Relaxed surfaces of AlIrV2O8 (C2/m)

Miller indices refer to the conventional cell with roughly a = 8.2 Å, b = 5.5 Å, c = 6.0 Å, beta = 90.2°. A slab's termination, or an adsorbate's site, needn't be the most stable one. Unless it was free, the lattice is the bulk crystal's, which may come from another functional.

A (112) slab (6 Al, 6 Ir, 48 O and 12 V atoms), relaxed in r2SCAN+U with the first 24 atoms held:
72
Lattice="9.9249 0 0 1.1856 10.9979 0 0 0 21.2257" pbc="T T F"
O 3.393 4.086 8.611
O 8.356 4.086 8.611
O 2.211 7.147 8.553
O 7.173 7.147 8.553
O 4.396 1.579 8.81
O 9.358 1.579 8.81
O 1.426 9.839 8.901
O 6.388 9.839 8.901
V 5.498 6.62 8.975
V 10.46 6.62 8.975
Al 4.954 3.328 9.363
Al 9.916 3.328 9.363
Ir 3.065 8.827 9.363
Ir 8.028 8.827 9.363
V 4.41 0.036 9.75
V 9.373 0.036 9.75
O 4.705 7.814 9.824
O 9.668 7.814 9.824
O 0.55 5.077 9.915
O 5.512 5.077 9.915
O 1.552 2.57 10.114
O 6.514 2.57 10.114
O 3.92 10.507 10.172
O 8.883 10.507 10.172
O 3.805 0.031 5.838
O 8.764 0.032 5.836
O 3.071 8.436 5.934
O 8.032 8.436 5.933
O 3.24 2.71 6.335
O 8.204 2.711 6.334
O 2.369 5.413 6.411
O 7.332 5.413 6.411
V 3.616 10.087 6.432
V 8.576 10.087 6.43
O 1.243 0.223 6.776
O 6.202 0.222 6.773
Ir 4.693 1.472 6.823
Ir 9.656 1.47 6.823
Al 3.037 6.96 6.895
Al 7.999 6.959 6.895
V 2.449 3.874 7.243
V 7.412 3.874 7.242
O 4.681 6.514 7.513
O 9.644 6.514 7.513
O 0.805 3.21 7.63
O 5.768 3.21 7.63
O 4.179 9.592 7.931
O 9.139 9.593 7.929
O 1.953 8.062 10.795
O 6.916 8.061 10.795
O 4.14 3.445 11.095
O 9.103 3.444 11.095
O 0.265 0.141 11.212
O 5.227 0.141 11.213
V 2.496 2.781 11.483
V 7.459 2.781 11.483
Al 3.094 10.693 11.83
Al 8.056 10.693 11.83
Ir 5.215 5.183 11.902
Ir 10.176 5.183 11.903
O 3.705 6.433 11.947
O 8.667 6.434 11.951
O 2.576 1.242 12.314
O 7.539 1.243 12.314
V 2.517 7.566 12.293
V 7.478 7.566 12.294
O 1.704 3.944 12.392
O 6.668 3.944 12.392
O 3.061 9.217 12.792
O 8.023 9.217 12.792
O 1.143 6.622 12.887
O 6.104 6.623 12.888

A (112) slab with H2O added as an adsorbate (6 Al, 2 H, 6 Ir, 49 O and 12 V atoms), relaxed in r2SCAN+U with the first 24 atoms held:
75
Lattice="9.9249 0 0 1.1856 10.9979 0 0 0 21.2257" pbc="T T F"
O 3.805 0.031 5.839
O 8.764 0.032 5.837
O 3.071 8.436 5.934
O 8.032 8.436 5.934
O 3.24 2.71 6.336
O 8.204 2.711 6.335
O 2.369 5.413 6.412
O 7.332 5.413 6.412
V 3.616 10.087 6.433
V 8.576 10.087 6.431
O 1.243 0.223 6.776
O 6.202 0.222 6.774
Ir 4.693 1.472 6.824
Ir 9.656 1.47 6.824
Al 3.037 6.96 6.896
Al 7.999 6.959 6.896
V 2.449 3.874 7.243
V 7.412 3.874 7.243
O 4.681 6.514 7.514
O 9.644 6.514 7.513
O 0.805 3.21 7.631
O 5.768 3.21 7.631
O 4.179 9.592 7.932
O 9.139 9.593 7.93
O 2.147 7.332 8.378
O 7.097 7.335 8.378
O 3.399 4.071 8.603
O 8.35 4.072 8.611
O 4.35 1.521 8.826
O 9.296 1.537 8.789
V 5.499 6.673 8.965
V 10.46 6.698 8.967
O 1.491 9.92 8.967
O 6.402 9.95 9.069
Al 4.96 3.315 9.355
Al 9.913 3.339 9.355
Ir 3.032 8.84 9.384
Ir 7.965 8.852 9.37
V 9.285 0.002 9.767
O 4.55 7.735 9.788
O 9.489 7.757 9.768
V 4.297 0.024 9.91
O 5.562 5.123 9.937
O 0.557 5.152 9.943
O 1.548 2.626 10.136
O 6.535 2.576 10.176
O 8.859 10.358 10.39
O 3.875 10.341 10.472
O 1.848 7.949 10.713
O 6.832 7.977 10.741
O 9.101 3.449 11.103
O 4.158 3.46 11.085
O 0.214 0.227 11.18
O 5.177 0.21 11.336
V 2.507 2.814 11.49
V 7.477 2.769 11.535
Ir 5.202 5.157 11.908
Ir 10.147 5.176 11.92
O 3.657 6.355 11.916
Al 7.978 10.695 11.933
O 8.628 6.431 11.976
Al 2.913 10.737 12.082
V 2.455 7.487 12.23
O 2.6 1.278 12.294
V 7.406 7.541 12.274
O 7.572 1.215 12.408
O 6.681 3.944 12.422
O 1.694 3.955 12.421
O 2.947 9.087 12.815
O 7.891 9.183 12.843
O 1.105 6.612 12.927
O 6.059 6.619 12.909
H 9.679 0.663 13.459
O 0.565 0.191 13.715
H 1.478 10.362 14.135

A (112) slab with H2O added as an adsorbate (6 Al, 2 H, 6 Ir, 49 O and 12 V atoms), relaxed in r2SCAN+U with the first 24 atoms held:
75
Lattice="9.9249 0 0 1.1856 10.9979 0 0 0 21.2257" pbc="T T F"
O 3.805 0.031 5.839
O 8.764 0.032 5.837
O 3.071 8.436 5.934
O 8.032 8.436 5.934
O 3.24 2.71 6.336
O 8.204 2.711 6.335
O 2.369 5.413 6.412
O 7.332 5.413 6.412
V 3.616 10.087 6.433
V 8.576 10.087 6.431
O 1.243 0.223 6.776
O 6.202 0.222 6.774
Ir 4.693 1.472 6.824
Ir 9.656 1.47 6.824
Al 3.037 6.96 6.896
Al 7.999 6.959 6.896
V 2.449 3.874 7.243
V 7.412 3.874 7.243
O 4.681 6.514 7.514
O 9.644 6.514 7.513
O 0.805 3.21 7.631
O 5.768 3.21 7.631
O 4.179 9.592 7.932
O 9.139 9.593 7.93
O 2.127 7.336 8.375
O 7.091 7.34 8.36
O 3.384 4.075 8.615
O 8.346 4.079 8.614
O 4.345 1.539 8.805
O 9.294 1.539 8.809
V 5.488 6.689 8.982
V 10.454 6.675 8.969
O 1.468 9.968 9.007
O 6.443 9.951 9.007
Al 9.883 3.338 9.363
Al 4.954 3.367 9.354
Ir 7.974 8.835 9.36
Ir 3 8.853 9.36
V 4.328 0.027 9.829
V 9.284 0.03 9.847
O 4.499 7.731 9.793
O 9.478 7.726 9.774
O 0.567 5.126 9.957
O 5.548 5.169 9.95
O 1.501 2.59 10.173
O 6.493 2.613 10.167
O 8.855 10.348 10.395
O 3.89 10.365 10.389
O 6.794 7.943 10.678
O 1.814 8.004 10.712
O 4.084 3.419 11.093
O 9.056 3.464 11.12
O 0.195 0.195 11.3
O 5.151 0.212 11.283
V 2.445 2.776 11.527
V 7.414 2.792 11.544
Ir 10.116 5.181 11.927
O 3.556 6.389 11.902
Al 2.993 10.687 11.926
Al 7.944 10.686 11.923
Ir 5.038 5.095 11.966
O 8.569 6.376 11.962
V 2.39 7.547 12.24
V 7.356 7.524 12.234
O 2.505 1.248 12.388
O 7.47 1.24 12.365
O 6.552 3.9 12.463
O 1.717 3.978 12.468
O 5.995 6.668 12.809
O 2.888 9.17 12.822
O 7.799 9.177 12.81
O 1.054 6.642 12.922
H 3.329 4.56 13.733
O 4.28 4.745 13.88
H 4.685 3.94 14.232

A (112) slab with NH3 added as an adsorbate (6 Al, 3 H, 6 Ir, 1 N, 48 O and 12 V atoms), relaxed in r2SCAN+U with the first 24 atoms held:
76
Lattice="9.9249 0 0 1.1856 10.9979 0 0 0 21.2257" pbc="T T F"
O 3.805 0.031 5.839
O 8.764 0.032 5.837
O 3.071 8.436 5.934
O 8.032 8.436 5.934
O 3.24 2.71 6.336
O 8.204 2.711 6.335
O 2.369 5.413 6.412
O 7.332 5.413 6.412
V 3.616 10.087 6.433
V 8.576 10.087 6.431
O 1.243 0.223 6.776
O 6.202 0.222 6.774
Ir 4.693 1.472 6.824
Ir 9.656 1.47 6.824
Al 3.037 6.96 6.896
Al 7.999 6.959 6.896
V 2.449 3.874 7.243
V 7.412 3.874 7.243
O 4.681 6.514 7.514
O 9.644 6.514 7.513
O 0.805 3.21 7.631
O 5.768 3.21 7.631
O 4.179 9.592 7.932
O 9.139 9.593 7.93
O 2.131 7.337 8.375
O 7.098 7.337 8.37
O 3.381 4.073 8.617
O 8.351 4.075 8.611
O 4.351 1.541 8.809
O 9.303 1.537 8.809
V 5.491 6.68 8.976
V 10.456 6.68 8.967
O 1.476 9.961 9.011
O 6.445 9.955 9.01
Al 9.895 3.338 9.36
Al 4.959 3.385 9.362
Ir 3.011 8.847 9.363
Ir 7.978 8.841 9.364
V 4.335 0.032 9.835
V 9.292 0.03 9.845
O 4.508 7.719 9.802
O 9.489 7.736 9.775
O 5.553 5.166 9.92
O 0.568 5.134 9.953
O 1.52 2.597 10.168
O 6.495 2.616 10.172
O 3.9 10.359 10.396
O 8.861 10.355 10.394
O 1.837 7.981 10.714
O 6.801 7.971 10.705
O 4.095 3.446 11.115
O 9.071 3.468 11.112
O 0.201 0.2 11.298
O 5.161 0.213 11.289
V 2.454 2.786 11.531
V 7.431 2.796 11.538
Ir 10.116 5.188 11.924
Al 2.998 10.695 11.927
Al 7.958 10.698 11.923
Ir 5.069 5.11 12.021
O 3.592 6.42 11.98
O 8.583 6.408 11.966
V 7.374 7.55 12.248
V 2.387 7.554 12.256
O 7.485 1.248 12.371
O 2.511 1.252 12.39
O 6.598 3.918 12.461
O 1.688 3.97 12.451
O 2.875 9.183 12.835
O 7.831 9.195 12.829
O 1.056 6.64 12.939
O 6.033 6.685 12.888
N 4.472 4.805 13.936
H 3.456 4.721 13.974
H 4.903 3.968 14.321
H 4.772 5.611 14.482

A (112) slab (6 Al, 6 Ir, 48 O and 12 V atoms), relaxed in r2SCAN+U with the first 24 atoms held:
72
Lattice="9.9249 0 0 1.1856 10.9979 0 0 0 21.2257" pbc="T T F"
O 3.805 0.031 5.839
O 8.764 0.032 5.837
O 3.071 8.436 5.934
O 8.032 8.436 5.934
O 3.24 2.71 6.336
O 8.204 2.711 6.335
O 2.369 5.413 6.412
O 7.332 5.413 6.412
V 3.616 10.087 6.433
V 8.576 10.087 6.431
O 1.243 0.223 6.776
O 6.202 0.222 6.774
Ir 4.693 1.472 6.824
Ir 9.656 1.47 6.824
Al 3.037 6.96 6.896
Al 7.999 6.959 6.896
V 2.449 3.874 7.243
V 7.412 3.874 7.243
O 4.681 6.514 7.514
O 9.644 6.514 7.513
O 0.805 3.21 7.631
O 5.768 3.21 7.631
O 4.179 9.592 7.932
O 9.139 9.593 7.93
O 2.139 7.334 8.379
O 7.101 7.335 8.379
O 3.39 4.074 8.608
O 8.352 4.074 8.609
O 4.348 1.534 8.81
O 9.31 1.532 8.81
V 5.495 6.685 8.968
V 10.458 6.686 8.968
O 1.477 9.951 9.016
O 6.44 9.952 9.016
Al 4.944 3.334 9.365
Al 9.907 3.334 9.365
Ir 3.017 8.845 9.37
Ir 7.979 8.846 9.37
V 4.333 0.027 9.848
V 9.296 0.026 9.848
O 4.531 7.742 9.779
O 9.494 7.744 9.778
O 0.563 5.144 9.95
O 5.526 5.144 9.95
O 1.541 2.608 10.161
O 6.504 2.608 10.161
O 3.9 10.357 10.402
O 8.862 10.357 10.401
O 1.851 7.978 10.722
O 6.813 7.979 10.722
O 4.117 3.462 11.1
O 9.08 3.462 11.1
O 0.204 0.204 11.295
O 5.166 0.205 11.295
V 2.475 2.804 11.53
V 7.438 2.804 11.53
Ir 5.151 5.191 11.919
Ir 10.113 5.191 11.919
Al 3.003 10.707 11.941
Al 7.966 10.708 11.941
O 3.622 6.424 11.974
O 8.584 6.424 11.973
V 2.412 7.553 12.268
V 7.375 7.553 12.267
O 2.52 1.263 12.374
O 7.483 1.263 12.375
O 1.671 3.98 12.411
O 6.633 3.98 12.411
O 2.881 9.19 12.831
O 7.844 9.19 12.831
O 1.056 6.653 12.903
O 6.019 6.652 12.903
